Relaxed crystal structures

CaNiSiN (P4/nmm), relaxed in r2SCAN:
{"group": "P4/nmm", "origin": 2, "cell": {"a": 3.593, "c": 8.623}, "sites": [["Ca", "2c", 0.25, 0.25, 0.3636], ["Ni", "2a", 0.75, 0.25, 0], ["Si", "2c", 0.25, 0.25, 0.8371], ["N", "2c", 0.25, 0.25, 0.6416]]}

LiHfSiAs (P4/nmm), relaxed in r2SCAN:
{"group": "P4/nmm", "origin": 2, "cell": {"a": 3.616, "c": 10.011}, "sites": [["Hf", "2c", 0.25, 0.25, 0.2116], ["Li", "2b", 0.75, 0.25, 0.5], ["Si", "2a", 0.75, 0.25, 0], ["As", "2c", 0.25, 0.25, 0.6787]]}

LiZrSiAs (P4/nmm), relaxed in r2SCAN:
{"group": "P4/nmm", "origin": 2, "cell": {"a": 3.645, "c": 10.06}, "sites": [["Zr", "2c", 0.25, 0.25, 0.2142], ["Li", "2b", 0.75, 0.25, 0.5], ["Si", "2a", 0.75, 0.25, 0], ["As", "2c", 0.25, 0.25, 0.6766]]}

LuZnSiAs (P4/nmm), relaxed in r2SCAN:
{"group": "P4/nmm", "origin": 2, "cell": {"a": 3.808, "c": 10.076}, "sites": [["Lu", "2c", 0.25, 0.25, 0.2149], ["Zn", "2b", 0.75, 0.25, 0.5], ["Si", "2a", 0.75, 0.25, 0], ["As", "2c", 0.25, 0.25, 0.6746]]}

SrPtSiN (P4/nmm), relaxed in r2SCAN:
{"group": "P4/nmm", "origin": 2, "cell": {"a": 3.943, "c": 8.776}, "sites": [["Sr", "2c", 0.25, 0.25, 0.3546], ["Pt", "2a", 0.75, 0.25, 0], ["Si", "2c", 0.25, 0.25, 0.8358], ["N", "2c", 0.25, 0.25, 0.6452]]}

HfGaAlSi (I-4m2), relaxed in r2SCAN:
{"group": "I-4m2", "cell": {"a": 3.791, "c": 9.01}, "sites": [["Hf", "2a", 0, 0, 0], ["Si", "2b", 0, 0, 0.5], ["Al", "2c", 0, 0.5, 0.25], ["Ga", "2d", 0, 0.5, 0.75]]}

HfGaAlSi (I-4m2), relaxed in r2SCAN:
{"group": "I-4m2", "cell": {"a": 3.904, "c": 8.449}, "sites": [["Hf", "2a", 0, 0, 0], ["Al", "2b", 0, 0, 0.5], ["Si", "2c", 0, 0.5, 0.25], ["Ga", "2d", 0, 0.5, 0.75]]}

HfZnGeSi (P4/nmm), relaxed in r2SCAN:
{"group": "P4/nmm", "origin": 2, "cell": {"a": 3.733, "c": 9.367}, "sites": [["Hf", "2c", 0.25, 0.25, 0.2228], ["Zn", "2b", 0.75, 0.25, 0.5], ["Si", "2a", 0.75, 0.25, 0], ["Ge", "2c", 0.25, 0.25, 0.6954]]}

TaCuGeSi (P4/nmm), relaxed in r2SCAN:
{"group": "P4/nmm", "origin": 2, "cell": {"a": 3.608, "c": 8.898}, "sites": [["Ta", "2c", 0.25, 0.25, 0.2203], ["Cu", "2b", 0.75, 0.25, 0.5], ["Si", "2a", 0.75, 0.25, 0], ["Ge", "2c", 0.25, 0.25, 0.6887]]}
